Relaxed structures from a DFT study of CF2O adsorbed on Ir(211)

They can include metastable forms and reference structures, such as a clean host or a free molecule. Learned potentials proposed many of the starting structures, and made any amorphous part.

A slab (CF2Ir72O), relaxed in rev-vdW-DF2 with the first 36 atoms held:
76
Lattice="10.5678 0 0 -2.1136 10.3543 0 0 0 25" pbc="T T F"
Ir 9.511 0.863 6
Ir 7.397 2.589 6
Ir 5.284 4.314 6
Ir 3.17 6.04 6
Ir 1.057 7.766 6
Ir -1.057 9.492 6
Ir 3.523 0 6.788
Ir 1.409 1.726 6.788
Ir -0.705 3.451 6.788
Ir 7.75 5.177 6.788
Ir 5.636 6.903 6.788
Ir 3.523 8.629 6.788
Ir 5.988 0.863 7.575
Ir 3.875 2.589 7.575
Ir 1.761 4.314 7.575
Ir -0.352 6.04 7.575
Ir 8.102 7.766 7.575
Ir 5.988 9.492 7.575
Ir 0 0 8.363
Ir 8.454 1.726 8.363
Ir 6.341 3.451 8.363
Ir 4.227 5.177 8.363
Ir 2.114 6.903 8.363
Ir 0 8.629 8.363
Ir 2.466 0.863 9.151
Ir 0.352 2.589 9.151
Ir 8.806 4.314 9.151
Ir 6.693 6.04 9.151
Ir 4.579 7.766 9.151
Ir 2.466 9.492 9.151
Ir 7.045 0 9.938
Ir 4.932 1.726 9.938
Ir 2.818 3.451 9.938
Ir 0.705 5.177 9.938
Ir -1.409 6.903 9.938
Ir 7.045 8.629 9.938
Ir 9.496 0.843 10.717
Ir 7.383 2.57 10.721
Ir 5.268 4.295 10.719
Ir 3.16 6.021 10.718
Ir 1.042 7.745 10.717
Ir -1.081 9.472 10.718
Ir 1.387 1.702 11.456
Ir 9.849 3.425 11.454
Ir 7.727 5.151 11.453
Ir 5.621 6.878 11.457
Ir 3.504 8.603 11.454
Ir 1.382 10.324 11.461
Ir 5.993 0.871 12.255
Ir 3.876 2.597 12.26
Ir 1.771 4.327 12.252
Ir -0.346 6.047 12.256
Ir 8.127 7.76 12.292
Ir 5.997 9.494 12.257
Ir 0.001 0.003 13.145
Ir 8.456 1.73 13.149
Ir 6.338 3.457 13.149
Ir 4.231 5.181 13.145
Ir 2.11 6.899 13.14
Ir -0.001 8.633 13.118
Ir 2.457 0.853 13.778
Ir 0.341 2.571 13.78
Ir 8.785 4.284 13.767
Ir 6.699 6.042 13.78
Ir 4.556 7.753 13.774
Ir 2.462 9.481 13.775
Ir 4.871 1.653 14.501
Ir 2.762 3.38 14.502
Ir 0.626 5.101 14.548
Ir 6.958 8.58 14.503
Ir 4.875 10.284 14.501
Ir 9.109 6.834 14.566
C 0.421 6.071 16.391
O -0.619 6.936 16.363
F 1.569 6.724 16.765
F 0.209 5.098 17.345

A slab (CF2Ir72O), relaxed in rev-vdW-DF2 with the first 36 atoms held:
76
Lattice="10.5678 0 0 -2.1136 10.3543 0 0 0 25" pbc="T T F"
Ir 9.511 0.863 6
Ir 7.397 2.589 6
Ir 5.284 4.314 6
Ir 3.17 6.04 6
Ir 1.057 7.766 6
Ir -1.057 9.492 6
Ir 3.523 0 6.788
Ir 1.409 1.726 6.788
Ir -0.705 3.451 6.788
Ir 7.75 5.177 6.788
Ir 5.636 6.903 6.788
Ir 3.523 8.629 6.788
Ir 5.988 0.863 7.575
Ir 3.875 2.589 7.575
Ir 1.761 4.314 7.575
Ir -0.352 6.04 7.575
Ir 8.102 7.766 7.575
Ir 5.988 9.492 7.575
Ir 0 0 8.363
Ir 8.454 1.726 8.363
Ir 6.341 3.451 8.363
Ir 4.227 5.177 8.363
Ir 2.114 6.903 8.363
Ir 0 8.629 8.363
Ir 2.466 0.863 9.151
Ir 0.352 2.589 9.151
Ir 8.806 4.314 9.151
Ir 6.693 6.04 9.151
Ir 4.579 7.766 9.151
Ir 2.466 9.492 9.151
Ir 7.045 0 9.938
Ir 4.932 1.726 9.938
Ir 2.818 3.451 9.938
Ir 0.705 5.177 9.938
Ir -1.409 6.903 9.938
Ir 7.045 8.629 9.938
Ir 9.487 0.843 10.718
Ir 7.382 2.568 10.717
Ir 5.27 4.296 10.721
Ir 3.154 6.021 10.719
Ir 1.047 7.747 10.718
Ir -1.071 9.47 10.717
Ir 1.383 1.695 11.46
Ir 9.841 3.428 11.456
Ir 7.735 5.151 11.453
Ir 5.614 6.877 11.453
Ir 3.507 8.603 11.456
Ir 1.39 10.329 11.454
Ir 5.997 0.865 12.256
Ir 3.88 2.596 12.254
Ir 1.763 4.322 12.26
Ir -0.343 6.053 12.252
Ir 8.108 7.773 12.256
Ir 6.013 9.485 12.292
Ir -0.001 0.004 13.117
Ir 8.455 1.728 13.145
Ir 6.342 3.456 13.148
Ir 4.224 5.182 13.148
Ir 2.118 6.906 13.145
Ir -0.003 8.625 13.139
Ir 2.462 0.852 13.775
Ir 0.343 2.578 13.778
Ir 8.796 4.296 13.78
Ir 6.671 6.01 13.767
Ir 4.586 7.767 13.779
Ir 2.442 9.478 13.774
Ir 4.874 1.655 14.501
Ir 2.757 3.377 14.5
Ir 0.648 5.104 14.501
Ir 9.08 6.825 14.547
Ir 4.844 10.305 14.503
Ir 6.995 8.56 14.566
C 8.88 7.802 16.388
O 7.841 8.667 16.36
F -0.537 8.455 16.756
F 8.672 6.831 17.345

A slab (CF2Ir72O), relaxed in rev-vdW-DF2 with the first 36 atoms held:
76
Lattice="10.5678 0 0 -2.1136 10.3543 0 0 0 25" pbc="T T F"
Ir 9.511 0.863 6
Ir 7.397 2.589 6
Ir 5.284 4.314 6
Ir 3.17 6.04 6
Ir 1.057 7.766 6
Ir -1.057 9.492 6
Ir 3.523 0 6.788
Ir 1.409 1.726 6.788
Ir -0.705 3.451 6.788
Ir 7.75 5.177 6.788
Ir 5.636 6.903 6.788
Ir 3.523 8.629 6.788
Ir 5.988 0.863 7.575
Ir 3.875 2.589 7.575
Ir 1.761 4.314 7.575
Ir -0.352 6.04 7.575
Ir 8.102 7.766 7.575
Ir 5.988 9.492 7.575
Ir 0 0 8.363
Ir 8.454 1.726 8.363
Ir 6.341 3.451 8.363
Ir 4.227 5.177 8.363
Ir 2.114 6.903 8.363
Ir 0 8.629 8.363
Ir 2.466 0.863 9.151
Ir 0.352 2.589 9.151
Ir 8.806 4.314 9.151
Ir 6.693 6.04 9.151
Ir 4.579 7.766 9.151
Ir 2.466 9.492 9.151
Ir 7.045 0 9.938
Ir 4.932 1.726 9.938
Ir 2.818 3.451 9.938
Ir 0.705 5.177 9.938
Ir -1.409 6.903 9.938
Ir 7.045 8.629 9.938
Ir 9.495 0.843 10.716
Ir 7.388 2.565 10.717
Ir 5.27 4.297 10.717
Ir 3.149 6.019 10.715
Ir 1.044 7.745 10.717
Ir -1.072 9.473 10.717
Ir 1.393 1.701 11.456
Ir 9.848 3.427 11.452
Ir 7.731 5.152 11.455
Ir 5.614 6.876 11.456
Ir 3.502 8.608 11.455
Ir 1.39 10.332 11.458
Ir 5.976 0.876 12.273
Ir 3.881 2.594 12.261
Ir 1.791 4.301 12.29
Ir -0.339 6.045 12.256
Ir 8.113 7.772 12.259
Ir 5.989 9.503 12.261
Ir 0.001 0.001 13.147
Ir 8.457 1.731 13.147
Ir 6.345 3.455 13.114
Ir 4.233 5.177 13.13
Ir 2.118 6.905 13.139
Ir 0.007 8.631 13.146
Ir 2.441 0.842 13.765
Ir 0.338 2.569 13.771
Ir 8.792 4.305 13.771
Ir 6.691 6.035 13.778
Ir 4.575 7.744 13.775
Ir 2.461 9.469 13.769
Ir 0.632 5.104 14.499
Ir 9.113 6.823 14.502
Ir 6.985 8.564 14.499
Ir 4.89 10.261 14.501
Ir 4.943 1.636 14.582
Ir 2.709 3.45 14.567
O 4.02 2.996 16.163
C 4.255 1.705 16.505
F 3.154 0.998 16.88
F 5.146 1.608 17.517
